Relaxed structures from a DFT study of these cases:
- tricarbonyl(trimethylenemethane)ruthenium adsorbed on a full inhibitor layer of bis(dimethylamino)dimethylsilane (bound by SiMe2(NMe2)2 + H* → SiC4H12N* + C2H7N; 2.0 per nm²) on β-Si3N4(0001) with 6.0 OH and 6.0 NH per nm²
- the reaction [C4H12NSi]* + Ru(tmm)(CO)3 → [C4H12NSi]Ru(tmm)(CO)2* + CO (Ru(tmm)(CO)3 = tricarbonyl(trimethylenemethane)ruthenium) at a full inhibitor layer of bis(dimethylamino)dimethylsilane (bound by SiMe2(NMe2)2 + H* → SiC4H12N* + C2H7N; 2.0 per nm²) on β-Si3N4(0001) with 6.0 OH and 6.0 NH per nm²
- the reaction Ru(tmm)(CO)3 → Ru(tmm)(CO)2* + CO (Ru(tmm)(CO)3 = tricarbonyl(trimethylenemethane)ruthenium) at a full inhibitor layer of bis(dimethylamino)dimethylsilane (bound by SiMe2(NMe2)2 + H* → SiC4H12N* + C2H7N; 2.0 per nm²) on β-Si3N4(0001) with 6.0 OH and 6.0 NH per nm²
- the reaction O-H* + Ru(tmm)(CO)3 → O-Ru(CO)3(tmm·H)* (Ru(tmm)(CO)3 = tricarbonyl(trimethylenemethane)ruthenium) at a full inhibitor layer of bis(dimethylamino)dimethylsilane (bound by SiMe2(NMe2)2 + H* → SiC4H12N* + C2H7N; 2.0 per nm²) on β-Si3N4(0001) with 6.0 OH and 6.0 NH per nm²
- tricarbonyl(trimethylenemethane)ruthenium adsorbed on a full inhibitor layer of bis(dimethylamino)dimethylsilane (bound by SiMe2(NMe2)2 + H* → SiC4H12N* + C2H7N; 2.0 per nm²), less one molecule per cell, on β-Si3N4(0001) with 6.0 OH and 6.0 NH per nm²
- the reaction O-H* + Ru(tmm)(CO)3 → O-Ru(CO)3(tmm·H)* (Ru(tmm)(CO)3 = tricarbonyl(trimethylenemethane)ruthenium) at a full inhibitor layer of bis(dimethylamino)dimethylsilane (bound by SiMe2(NMe2)2 + H* → SiC4H12N* + C2H7N; 2.0 per nm²), less one molecule per cell, on β-Si3N4(0001) with 6.0 OH and 6.0 NH per nm²
- the reaction Ru(tmm)(CO)3 → Ru(tmm)(CO)2* + CO (Ru(tmm)(CO)3 = tricarbonyl(trimethylenemethane)ruthenium) at a full inhibitor layer of bis(dimethylamino)dimethylsilane (bound by SiMe2(NMe2)2 + H* → SiC4H12N* + C2H7N; 2.0 per nm²), less one molecule per cell, on β-Si3N4(0001) with 6.0 OH and 6.0 NH per nm²
- the reaction [C4H12NSi]* + Ru(tmm)(CO)3 → [C4H12NSi]Ru(tmm)(CO)2* + CO (Ru(tmm)(CO)3 = tricarbonyl(trimethylenemethane)ruthenium) at a full inhibitor layer of bis(dimethylamino)dimethylsilane (bound by SiMe2(NMe2)2 + H* → SiC4H12N* + C2H7N; 2.0 per nm²), less one molecule per cell, on β-Si3N4(0001) with 6.0 OH and 6.0 NH per nm²

They can include metastable forms and reference structures, such as a clean host or a free molecule. Learned potentials proposed many of the starting structures, and made any amorphous part.

A slab (C12H69N63O9Si48), relaxed in r2SCAN+rVV10 with the first 60 atoms held:
201
Lattice="13.1581 0 0 -6.5791 11.3953 0 0 0 25" pbc="T T F"
H 10.907 0.976 6
H 6.859 1.361 6
H 1.971 1.461 6
H 4.328 4.775 6
H 0.28 5.159 6
H 8.55 5.26 6
H -2.251 8.573 6
H 6.859 8.958 6
H 1.971 9.058 6
H 4.546 1.866 6.36
H -0.657 2.727 6.36
H 9.269 3.005 6.359
H -2.033 5.664 6.36
H 5.922 6.525 6.36
H 2.689 6.803 6.359
H 4.546 9.463 6.36
H -0.657 10.323 6.36
H -3.89 10.602 6.359
N 8.772 0 7.197
Si 10.487 0.212 7.197
Si 7.731 1.379 7.197
Si 1.52 2.207 7.197
N -0.203 2.392 7.197
N 4.609 2.426 7.197
N 8.752 2.779 7.197
N 2.193 3.798 7.197
Si 3.908 4.011 7.197
Si 1.152 5.177 7.197
Si 8.099 6.006 7.197
N -1.97 6.225 7.197
N 6.376 6.191 7.197
N 2.173 6.577 7.197
N -4.386 7.597 7.197
Si -2.672 7.809 7.197
Si 7.731 8.975 7.197
Si 1.52 9.804 7.197
N -0.203 9.989 7.197
N 4.609 10.023 7.197
N -4.406 10.375 7.197
N 4.386 0 8.649
N 10.985 1.02 8.649
N 1.97 1.372 8.649
N 6.783 1.406 8.649
Si 5.059 1.591 8.649
Si -1.152 2.42 8.649
Si 9.251 3.586 8.649
N -2.193 3.799 8.649
N 4.406 4.818 8.649
N 0.203 5.205 8.649
N 8.549 5.171 8.649
Si -1.52 5.389 8.649
Si 5.427 6.218 8.649
Si 2.672 7.384 8.649
N 4.386 7.597 8.649
N -2.173 8.617 8.649
N 1.97 8.969 8.649
N 6.782 9.003 8.649
Si 5.059 9.188 8.649
Si -1.152 10.017 8.649
Si -3.908 11.183 8.649
N 8.771 0 10.12
Si 10.49 0.201 10.1
Si 7.738 1.389 10.102
Si 1.506 2.21 10.092
N -0.22 2.394 10.096
N 4.622 2.414 10.103
N 8.765 2.789 10.098
N 2.191 3.798 10.12
Si 3.911 3.999 10.1
Si 1.159 5.188 10.102
Si 8.085 6.008 10.093
N -1.957 6.213 10.103
N 6.36 6.192 10.096
N 2.186 6.588 10.098
N 8.77 7.597 10.12
Si -2.668 7.798 10.1
Si 7.738 8.986 10.102
Si 1.506 9.806 10.093
N -0.219 9.991 10.096
N 4.622 10.011 10.103
N -4.393 10.386 10.098
N 1.966 1.38 11.534
N 8.544 5.178 11.534
N 1.966 8.977 11.534
N 10.973 1.013 11.553
N 6.803 1.425 11.559
Si 5.083 1.591 11.569
Si -1.159 2.408 11.56
Si 9.25 3.605 11.555
N 4.394 4.811 11.553
N 0.224 5.224 11.559
Si -1.496 5.39 11.569
Si 5.42 6.206 11.56
Si 2.671 7.403 11.555
N -2.185 8.61 11.553
N 6.803 9.023 11.559
Si 5.083 9.188 11.57
Si -1.159 10.005 11.56
Si -3.908 11.201 11.555
N 4.388 0.002 11.666
N -2.191 3.8 11.666
N 4.388 7.599 11.666
N -0.134 2.418 12.915
N 6.445 6.217 12.915
N -0.134 10.015 12.915
Si 10.483 0.228 13.015
Si 7.72 1.352 13.033
Si 1.548 2.219 12.992
N 4.583 2.466 12.959
N 8.752 2.737 12.972
Si 3.903 4.027 13.014
Si 1.141 5.151 13.033
Si 8.127 6.018 12.992
N -1.996 6.264 12.959
N 2.173 6.536 12.971
Si -2.676 7.825 13.014
Si 7.72 8.949 13.032
Si 1.548 9.816 12.993
N 4.584 10.063 12.959
N -4.406 10.334 12.972
N 8.781 0 13.158
N 2.201 3.798 13.157
N -4.378 7.597 13.157
H 9.54 2.635 13.609
H 2.962 6.433 13.608
H -3.616 10.23 13.607
H 4.258 1.842 13.691
H -0.569 2.806 13.742
H -2.319 5.64 13.692
H 6.01 6.606 13.741
H 4.257 9.438 13.691
H -0.569 10.403 13.742
H 1.87 0.39 14.104
H 8.446 4.189 14.107
H 1.868 7.987 14.105
O 10.956 1.11 14.301
O 2.028 1.339 14.29
O 4.376 4.908 14.3
O 8.605 5.138 14.292
O -2.203 8.706 14.3
O 2.027 8.936 14.291
O 6.807 1.338 14.388
O 0.228 5.136 14.388
O 6.807 8.935 14.388
H 6.271 2.123 14.592
H -0.309 5.921 14.593
H 6.27 9.72 14.589
Si 11.314 1.013 15.907
H 0.457 1.956 15.903
H 3.387 2.374 15.875
Si 4.734 4.809 15.906
H 7.033 5.759 15.904
H -3.202 6.177 15.881
Si -1.846 8.605 15.906
H 0.455 9.552 15.905
H 3.379 9.983 15.875
H -0.755 3.229 15.954
H 5.816 7.027 15.952
H -0.76 10.821 15.955
H 4.65 1.199 16.232
H -1.942 4.995 16.224
H 4.638 8.799 16.218
C -0.511 2.23 16.327
N 5.292 3.205 16.271
C 6.064 6.03 16.327
N -1.292 6.999 16.27
C -0.514 9.824 16.328
N 5.287 10.803 16.274
H 8.898 0.816 16.422
H 2.32 4.604 16.429
H -4.26 8.401 16.43
C 4.266 2.192 16.493
C -2.32 5.988 16.492
C 4.259 9.792 16.489
H 9.461 2.472 16.608
H 2.878 6.262 16.612
H -3.703 10.059 16.606
C 9.728 1.426 16.789
C 3.149 5.217 16.792
C -3.431 9.015 16.79
H 7.237 3.698 16.908
H 0.655 7.486 16.907
H -5.927 11.291 16.916
H 6.83 1.985 17.003
H 0.245 5.774 16.997
H 6.826 9.578 16.997
C 6.438 2.996 17.146
C -0.145 6.785 17.143
C 6.433 10.587 17.148
H -0.401 2.31 17.412
H 6.173 6.112 17.412
H -0.405 9.903 17.414
H 3.943 2.155 17.545
H -2.637 5.947 17.546
H 3.938 9.746 17.541
H 9.808 1.289 17.87
H 3.234 5.079 17.873
H -3.346 8.883 17.872
H 6.18 3.109 18.21
H -0.402 6.896 18.209
H 6.174 10.692 18.213

A slab (C19H75N63O12RuSi48), relaxed in r2SCAN+rVV10 with the first 60 atoms held:
218
Lattice="13.1581 0 0 -6.5791 11.3953 0 0 0 30" pbc="T T F"
H 10.907 0.976 6
H 6.859 1.361 6
H 1.971 1.461 6
H 4.328 4.775 6
H 0.28 5.159 6
H 8.55 5.26 6
H -2.251 8.573 6
H 6.859 8.958 6
H 1.971 9.058 6
H 4.546 1.866 6.36
H -0.657 2.727 6.36
H 9.269 3.005 6.359
H -2.033 5.664 6.36
H 5.922 6.525 6.36
H 2.689 6.803 6.359
H 4.546 9.463 6.36
H -0.657 10.323 6.36
H -3.89 10.602 6.359
N 8.772 0 7.197
Si 10.487 0.212 7.197
Si 7.731 1.379 7.197
Si 1.52 2.207 7.197
N -0.203 2.392 7.197
N 4.609 2.426 7.197
N 8.752 2.779 7.197
N 2.193 3.798 7.197
Si 3.908 4.011 7.197
Si 1.152 5.177 7.197
Si 8.099 6.006 7.197
N -1.97 6.225 7.197
N 6.376 6.191 7.197
N 2.173 6.577 7.197
N -4.386 7.597 7.197
Si -2.672 7.809 7.197
Si 7.731 8.975 7.197
Si 1.52 9.804 7.197
N -0.203 9.989 7.197
N 4.609 10.023 7.197
N -4.406 10.375 7.197
N 4.386 0 8.649
N 10.985 1.02 8.649
N 1.97 1.372 8.649
N 6.783 1.406 8.649
Si 5.059 1.591 8.649
Si -1.152 2.42 8.649
Si 9.251 3.586 8.649
N -2.193 3.799 8.649
N 4.406 4.818 8.649
N 0.203 5.205 8.649
N 8.549 5.171 8.649
Si -1.52 5.389 8.649
Si 5.427 6.218 8.649
Si 2.672 7.384 8.649
N 4.386 7.597 8.649
N -2.173 8.617 8.649
N 1.97 8.969 8.649
N 6.782 9.003 8.649
Si 5.059 9.188 8.649
Si -1.152 10.017 8.649
Si -3.908 11.183 8.649
N 8.769 -0.001 10.119
Si 10.49 0.199 10.103
Si 7.738 1.389 10.099
Si 1.508 2.211 10.09
N -0.218 2.391 10.095
N 4.621 2.411 10.104
N 8.763 2.789 10.095
N 2.193 3.8 10.118
Si 3.913 3.998 10.103
Si 1.162 5.19 10.095
Si 8.088 6.009 10.095
N -1.961 6.212 10.101
N 6.361 6.193 10.097
N 2.187 6.588 10.095
N -4.385 7.599 10.126
Si -2.665 7.8 10.113
Si 7.738 8.986 10.099
Si 1.506 9.805 10.095
N -0.222 9.985 10.1
N 4.619 10.008 10.105
N -4.39 10.383 10.094
N 1.978 1.381 11.525
N 0.221 5.227 11.544
N 8.553 5.181 11.537
N 1.969 8.977 11.536
Si -3.905 11.198 11.548
N 10.978 1.002 11.557
N 6.802 1.425 11.553
Si 5.082 1.588 11.572
Si -1.157 2.398 11.56
Si 9.25 3.6 11.552
N 4.403 4.804 11.556
Si -1.497 5.377 11.556
Si 5.42 6.205 11.561
Si 2.669 7.399 11.555
N -2.169 8.591 11.584
N 6.8 9.02 11.552
Si 5.079 9.185 11.573
Si -1.156 9.998 11.569
N -2.19 3.792 11.658
N 4.386 7.597 11.665
N -2.188 11.393 11.668
N -0.127 2.401 12.909
N 6.444 6.214 12.916
N -0.132 10.005 12.925
N -4.403 10.314 12.946
Si 10.488 0.235 13.033
Si 7.728 1.345 13.019
Si 1.552 2.215 12.984
N 4.589 2.458 12.98
N 8.756 2.728 12.958
Si 3.913 4.032 13.028
Si 1.149 5.132 13.009
Si 8.119 6.009 13.002
N -2.005 6.224 12.98
N 2.174 6.52 12.959
Si 7.727 8.93 13.017
Si 1.549 9.809 13
N 4.584 10.052 12.986
Si -2.661 7.814 13.06
N 2.21 3.79 13.152
N -4.367 7.585 13.174
N 2.205 11.389 13.163
H 9.536 2.639 13.608
H -2.521 5.58 13.579
H 2.957 6.425 13.603
H -3.637 10.259 13.611
H 4.154 1.833 13.658
H 4.13 9.429 13.653
H -0.568 2.738 13.755
H 5.993 6.532 13.763
H -0.559 10.397 13.754
H 1.827 0.4 14.127
H 8.411 4.185 14.146
H -0.604 5.712 14.137
H 1.864 7.989 14.138
O 10.959 1.141 14.292
O 2.053 1.339 14.274
H 6.101 2.055 14.327
O 4.371 4.929 14.298
O 0.163 5.133 14.31
O 8.601 5.131 14.301
O 2.052 8.936 14.291
O 6.777 8.951 14.346
H 6.059 9.603 14.273
O 6.782 1.364 14.352
O -2.157 8.613 14.387
H -2.596 6.209 15.489
H -3.634 10.962 15.674
H -0.685 11.048 15.789
H 0.381 1.719 15.905
H 0.273 9.57 15.869
Si 11.103 1.174 15.952
H -0.608 3.174 16.024
Si 4.499 4.922 15.961
H 6.799 5.877 15.987
H -0.299 6.913 15.961
H 5.574 7.144 15.984
Si -2.146 9.071 15.986
H -4.599 9.508 15.984
H 8.662 1.607 16.14
H 9.59 3.104 16.204
H 2.021 4.814 16.235
H 2.601 6.474 16.247
H 3.007 2.57 16.258
C -3.692 10.046 16.269
C -0.612 10.069 16.27
H 2.574 10.606 16.349
H 4.289 1.371 16.433
C -0.52 2.136 16.359
C 5.821 6.157 16.386
H -3.959 6.897 16.379
C 9.574 2.06 16.535
N 4.94 3.369 16.537
C -2.934 6.537 16.473
C 2.83 5.458 16.588
H 3.557 9.171 16.595
N 4.632 10.985 16.594
C 3.935 2.349 16.785
H 6.543 2.081 16.947
H 6.965 3.792 16.94
C 3.434 10.218 16.895
C -0.659 7.066 16.985
N -2.049 7.595 17.001
H 5.997 9.421 16.951
H 6.694 11.037 17.013
H -2.914 5.677 17.139
C 6.189 3.08 17.221
H -0.447 10.255 17.332
H -3.786 10.352 17.309
C 5.807 10.455 17.26
H -0.367 2.161 17.441
H -0.639 6.104 17.497
H 5.916 6.262 17.471
H 0.011 7.752 17.498
H 9.5 2.065 17.625
H 2.804 5.468 17.681
H 3.714 2.244 17.857
H 7.869 8.011 17.982
H 3.202 10.235 17.97
H 6.074 3.104 18.314
H 5.689 10.455 18.354
H 8.717 5.791 18.715
C 8.282 8.434 18.892
H -5.192 9.443 19.13
C -1.544 4.083 19.18
Ru -2.671 8.051 19.193
C -2.114 9.834 19.288
O -1.85 10.944 19.473
C 9.126 6.274 19.596
C -1.117 7.335 19.968
C 8.624 7.557 19.963
O -1.557 3.585 20.19
H 9.464 5.614 20.385
O -0.215 6.894 20.535
C -3.819 8.183 21.04
H -4.085 9.195 21.32
H -3.448 7.56 21.845

A slab (C18H75N63O11RuSi48), relaxed in r2SCAN+rVV10 with the first 60 atoms held:
216
Lattice="13.1581 0 0 -6.5791 11.3953 0 0 0 30" pbc="T T F"
H 10.907 0.976 6
H 6.859 1.361 6
H 1.971 1.461 6
H 4.328 4.775 6
H 0.28 5.159 6
H 8.55 5.26 6
H -2.251 8.573 6
H 6.859 8.958 6
H 1.971 9.058 6
H 4.546 1.866 6.36
H -0.657 2.727 6.36
H 9.269 3.005 6.359
H -2.033 5.664 6.36
H 5.922 6.525 6.36
H 2.689 6.803 6.359
H 4.546 9.463 6.36
H -0.657 10.323 6.36
H -3.89 10.602 6.359
N 8.772 0 7.197
Si 10.487 0.212 7.197
Si 7.731 1.379 7.197
Si 1.52 2.207 7.197
N -0.203 2.392 7.197
N 4.609 2.426 7.197
N 8.752 2.779 7.197
N 2.193 3.798 7.197
Si 3.908 4.011 7.197
Si 1.152 5.177 7.197
Si 8.099 6.006 7.197
N -1.97 6.225 7.197
N 6.376 6.191 7.197
N 2.173 6.577 7.197
N -4.386 7.597 7.197
Si -2.672 7.809 7.197
Si 7.731 8.975 7.197
Si 1.52 9.804 7.197
N -0.203 9.989 7.197
N 4.609 10.023 7.197
N -4.406 10.375 7.197
N 4.386 0 8.649
N 10.985 1.02 8.649
N 1.97 1.372 8.649
N 6.783 1.406 8.649
Si 5.059 1.591 8.649
Si -1.152 2.42 8.649
Si 9.251 3.586 8.649
N -2.193 3.799 8.649
N 4.406 4.818 8.649
N 0.203 5.205 8.649
N 8.549 5.171 8.649
Si -1.52 5.389 8.649
Si 5.427 6.218 8.649
Si 2.672 7.384 8.649
N 4.386 7.597 8.649
N -2.173 8.617 8.649
N 1.97 8.969 8.649
N 6.782 9.003 8.649
Si 5.059 9.188 8.649
Si -1.152 10.017 8.649
Si -3.908 11.183 8.649
N 8.769 -0.001 10.12
Si 10.49 0.199 10.103
Si 7.738 1.389 10.099
Si 1.508 2.21 10.092
N -0.218 2.39 10.095
N 4.62 2.411 10.104
N 8.763 2.789 10.094
N 2.193 3.8 10.118
Si 3.914 3.999 10.103
Si 1.162 5.19 10.094
Si 8.088 6.009 10.095
N -1.962 6.212 10.1
N 6.361 6.193 10.097
N 2.187 6.588 10.095
N -4.385 7.599 10.126
Si -2.665 7.8 10.112
Si 7.738 8.986 10.099
Si 1.506 9.805 10.094
N -0.222 9.986 10.099
N 4.62 10.008 10.105
N -4.391 10.384 10.095
N 1.976 1.382 11.529
N 0.221 5.227 11.542
N 8.554 5.182 11.537
N 1.968 8.976 11.535
Si -3.907 11.199 11.55
N 10.977 1.001 11.557
N 6.801 1.427 11.552
Si 5.081 1.588 11.572
Si -1.158 2.397 11.56
Si 9.25 3.601 11.551
N 4.403 4.803 11.556
Si -1.498 5.377 11.554
Si 5.421 6.204 11.562
Si 2.67 7.399 11.555
N -2.169 8.591 11.582
N 6.801 9.02 11.553
Si 5.08 9.185 11.573
Si -1.157 10 11.567
N -2.191 3.792 11.656
N 4.387 7.596 11.666
N -2.19 11.393 11.669
N -0.131 2.403 12.91
N 6.447 6.212 12.916
N -0.134 10.01 12.921
N -4.405 10.317 12.949
Si 10.487 0.233 13.032
Si 7.728 1.346 13.018
Si 1.548 2.215 12.989
N 4.586 2.457 12.981
N 8.758 2.728 12.957
Si 3.911 4.032 13.029
Si 1.148 5.132 13.008
Si 8.123 6.011 13.002
N -2.007 6.223 12.977
N 2.174 6.52 12.958
Si 7.727 8.932 13.019
Si 1.546 9.81 12.998
N 4.583 10.052 12.984
Si -2.659 7.815 13.059
N 2.209 3.79 13.155
N -4.365 7.587 13.177
N 2.203 11.389 13.164
H 9.54 2.635 13.604
H -2.528 5.58 13.573
H 2.956 6.426 13.603
H -3.641 10.266 13.617
H 4.151 1.833 13.659
H 4.139 9.425 13.655
H -0.56 10.402 13.75
H -0.573 2.741 13.754
H 5.996 6.532 13.764
H 1.807 0.406 14.148
H 8.424 4.187 14.141
H -0.611 5.713 14.119
H 1.853 7.987 14.133
O 10.956 1.135 14.295
O 2.036 1.344 14.288
O 6.779 1.37 14.347
H 6.093 2.057 14.312
O 4.372 4.932 14.296
O 0.158 5.138 14.304
O 8.614 5.133 14.298
O 2.04 8.933 14.29
O 6.777 8.947 14.349
H 6.078 9.62 14.302
O -2.143 8.609 14.383
H -2.494 6.184 15.491
H -3.698 10.883 15.72
H 0.28 9.653 15.842
H -0.738 11.09 15.765
H -0.205 6.922 15.913
Si 11.119 1.159 15.953
H 0.329 1.951 15.959
H -0.807 3.298 15.957
Si 4.506 4.931 15.959
H 6.834 5.819 15.98
H 5.649 7.122 15.984
Si -2.118 9.058 15.984
H -4.582 9.376 15.997
H 8.648 1.266 16.227
H 9.365 2.871 16.219
H 2.024 4.912 16.223
H 2.667 6.551 16.24
C -0.621 10.116 16.249
H 2.871 10.346 16.208
H 2.937 2.633 16.283
C -3.704 9.953 16.296
C -0.627 2.295 16.359
C 5.865 6.126 16.382
H -3.846 6.82 16.436
H 4.037 9.041 16.388
H 4.175 1.392 16.458
N 4.897 3.369 16.544
C -2.806 6.498 16.488
C 9.506 1.845 16.576
C 2.855 5.526 16.581
N 4.852 10.98 16.554
C 3.861 2.384 16.806
C 3.763 10.039 16.754
H 6.477 2.038 16.922
H 6.932 3.739 16.945
C -0.537 7.097 16.943
N -1.94 7.584 16.99
H 6.381 9.595 16.953
H -6.29 11.285 17.075
C 6.143 3.038 17.215
H -2.734 5.636 17.151
H -3.817 10.229 17.342
H -0.455 10.313 17.308
C 6.052 10.591 17.27
H -0.522 2.397 17.442
H 0.128 7.815 17.415
H -0.468 6.152 17.484
H 5.963 6.224 17.466
H 9.476 1.873 17.668
H 2.824 5.536 17.673
H 3.503 9.94 17.818
H 3.644 2.296 17.88
H 7.996 7.783 18.107
H 6.032 3.045 18.309
H 5.881 10.553 18.356
H 9.058 5.646 18.806
C -4.742 8.242 18.996
Ru -2.504 8.043 19.201
H -5.132 9.222 19.248
C -2.087 9.866 19.26
O -1.904 10.995 19.427
C 9.469 6.163 19.665
C -0.866 7.466 19.92
C 8.877 7.401 20.054
H 9.91 5.536 20.43
O 0.087 7.106 20.459
C -3.574 8.093 21.095
H -3.912 9.081 21.383
H -3.115 7.511 21.884

A slab (C15H64N62O12RuSi47), relaxed in r2SCAN+rVV10 with the first 60 atoms held:
201
Lattice="13.1581 0 0 -6.5791 11.3953 0 0 0 32.5" pbc="T T F"
H 10.907 0.976 6
H 6.859 1.361 6
H 1.971 1.461 6
H 4.328 4.775 6
H 0.28 5.159 6
H 8.55 5.26 6
H -2.251 8.573 6
H 6.859 8.958 6
H 1.971 9.058 6
H 4.546 1.866 6.36
H -0.657 2.727 6.36
H 9.269 3.005 6.359
H -2.033 5.664 6.36
H 5.922 6.525 6.36
H 2.689 6.803 6.359
H 4.546 9.463 6.36
H -0.657 10.323 6.36
H -3.89 10.602 6.359
N 8.772 0 7.197
Si 10.487 0.212 7.197
Si 7.731 1.379 7.197
Si 1.52 2.207 7.197
N -0.203 2.392 7.197
N 4.609 2.426 7.197
N 8.752 2.779 7.197
N 2.193 3.798 7.197
Si 3.908 4.011 7.197
Si 1.152 5.177 7.197
Si 8.099 6.006 7.197
N -1.97 6.225 7.197
N 6.376 6.191 7.197
N 2.173 6.577 7.197
N -4.386 7.597 7.197
Si -2.672 7.809 7.197
Si 7.731 8.975 7.197
Si 1.52 9.804 7.197
N -0.203 9.989 7.197
N 4.609 10.023 7.197
N -4.406 10.375 7.197
N 4.386 0 8.649
N 10.985 1.02 8.649
N 1.97 1.372 8.649
N 6.783 1.406 8.649
Si 5.059 1.591 8.649
Si -1.152 2.42 8.649
Si 9.251 3.586 8.649
N -2.193 3.799 8.649
N 4.406 4.818 8.649
N 0.203 5.205 8.649
N 8.549 5.171 8.649
Si -1.52 5.389 8.649
Si 5.427 6.218 8.649
Si 2.672 7.384 8.649
N 4.386 7.597 8.649
N -2.173 8.617 8.649
N 1.97 8.969 8.649
N 6.782 9.003 8.649
Si 5.059 9.188 8.649
Si -1.152 10.017 8.649
Si -3.908 11.183 8.649
N 8.771 0.002 10.118
Si 10.49 0.2 10.102
Si 7.738 1.39 10.1
Si 1.507 2.21 10.093
N -0.219 2.392 10.097
N 4.619 2.411 10.104
N 8.762 2.791 10.097
N 2.191 3.799 10.12
Si 3.912 3.998 10.102
Si 1.16 5.189 10.098
Si 8.086 6.006 10.096
N -1.962 6.209 10.103
N 6.36 6.19 10.098
N 2.185 6.588 10.096
N 8.77 7.597 10.124
Si -2.668 7.796 10.099
Si 7.737 8.987 10.098
Si 1.51 9.807 10.095
N -0.218 9.989 10.098
N 4.619 10.009 10.104
N -4.394 10.384 10.094
N 1.973 1.38 11.532
N 0.219 5.224 11.549
N 8.551 5.182 11.541
N 1.979 8.982 11.535
Si -3.907 11.199 11.549
N 10.979 1.002 11.557
N 6.8 1.423 11.553
Si 5.081 1.586 11.571
Si -1.159 2.4 11.563
Si 9.247 3.6 11.557
N 4.401 4.801 11.557
Si -1.5 5.38 11.566
Si 5.419 6.201 11.563
Si 2.669 7.401 11.554
N -2.179 8.601 11.552
N 6.798 9.024 11.551
Si 5.076 9.184 11.571
Si -1.155 10.001 11.565
N 10.965 3.794 11.665
N 4.387 7.595 11.666
N -2.191 11.393 11.662
N -0.132 2.404 12.915
N 6.442 6.204 12.92
N -0.136 9.986 12.922
Si 10.484 0.232 13.028
Si 7.722 1.339 13.023
Si 1.546 2.21 12.996
N 4.584 2.452 12.982
N 8.75 2.727 12.963
Si 3.906 4.027 13.026
Si 1.148 5.136 13.015
Si 8.119 6.009 13.006
N -2.004 6.245 12.979
N 2.173 6.521 12.954
Si -2.68 7.821 13.006
Si 7.722 8.942 13.015
Si 1.544 9.807 13.003
N 4.584 10.05 12.987
N -4.401 10.323 12.956
N 2.205 3.787 13.16
N -4.378 7.59 13.173
N 2.203 11.387 13.157
H 4.135 1.825 13.649
H 9.53 2.639 13.611
H -2.472 5.62 13.635
H 2.949 6.443 13.609
H 4.114 9.425 13.643
H -3.603 10.22 13.582
H -0.576 2.745 13.757
H 5.991 6.539 13.762
H -0.602 10.214 13.791
H 1.868 0.385 14.116
H 8.439 4.209 14.18
H -0.547 5.766 14.24
H 1.837 8.003 14.171
O 10.954 1.132 14.294
O 2.045 1.332 14.289
H 6.066 2.014 14.293
O 4.372 4.921 14.3
O 0.191 5.143 14.337
O 8.619 5.159 14.316
O -2.182 8.749 14.27
O 2.049 8.946 14.3
O 6.771 8.961 14.344
H 6.045 9.604 14.258
O 6.774 1.352 14.352
H -2.612 8.585 15.122
H 0.319 1.863 15.943
Si 11.085 1.159 15.952
H -0.765 3.251 15.988
Si 4.485 4.913 15.957
H 6.83 5.775 16
H 5.652 7.086 16.012
H -4.628 8.657 16.149
H 8.616 1.392 16.162
H 9.426 2.956 16.228
H 2.002 4.942 16.224
H 2.857 2.661 16.327
O -2.056 5.792 16.304
H 2.676 6.564 16.253
H -3.801 10.293 16.289
H 4.067 1.389 16.434
C -0.617 2.235 16.365
C 5.86 6.084 16.4
H 2.714 10.437 16.367
H 3.823 9.084 16.517
O -0.096 10.078 16.534
C 9.494 1.912 16.552
N 4.837 3.345 16.558
C 2.846 5.534 16.585
N 4.738 10.981 16.591
C -4.024 9.333 16.746
H 6.392 1.962 16.849
C 3.787 2.38 16.819
H 6.896 3.647 16.882
C -2.122 6.781 16.876
H 6.206 9.501 16.862
C 3.619 10.102 16.873
H -6.349 11.155 16.906
C -0.894 9.423 17.022
C 6.097 2.966 17.172
C 5.972 10.519 17.193
H -0.494 2.309 17.45
H 5.949 6.169 17.487
H 9.436 1.905 17.644
H 2.821 5.535 17.677
H 3.591 2.276 17.898
Ru -2.297 8.413 17.86
H 3.413 10.041 17.953
H 8.27 7.25 18.148
C -4.158 9.289 18.171
H 6.029 2.961 18.27
H 5.914 10.507 18.292
H -3.021 11.113 18.456
C -4.326 7.98 18.717
C -3.276 10.153 18.888
C -1.27 7.83 19.365
H -4.327 7.857 19.793
H -3.245 10.09 19.969
O -0.678 7.497 20.284
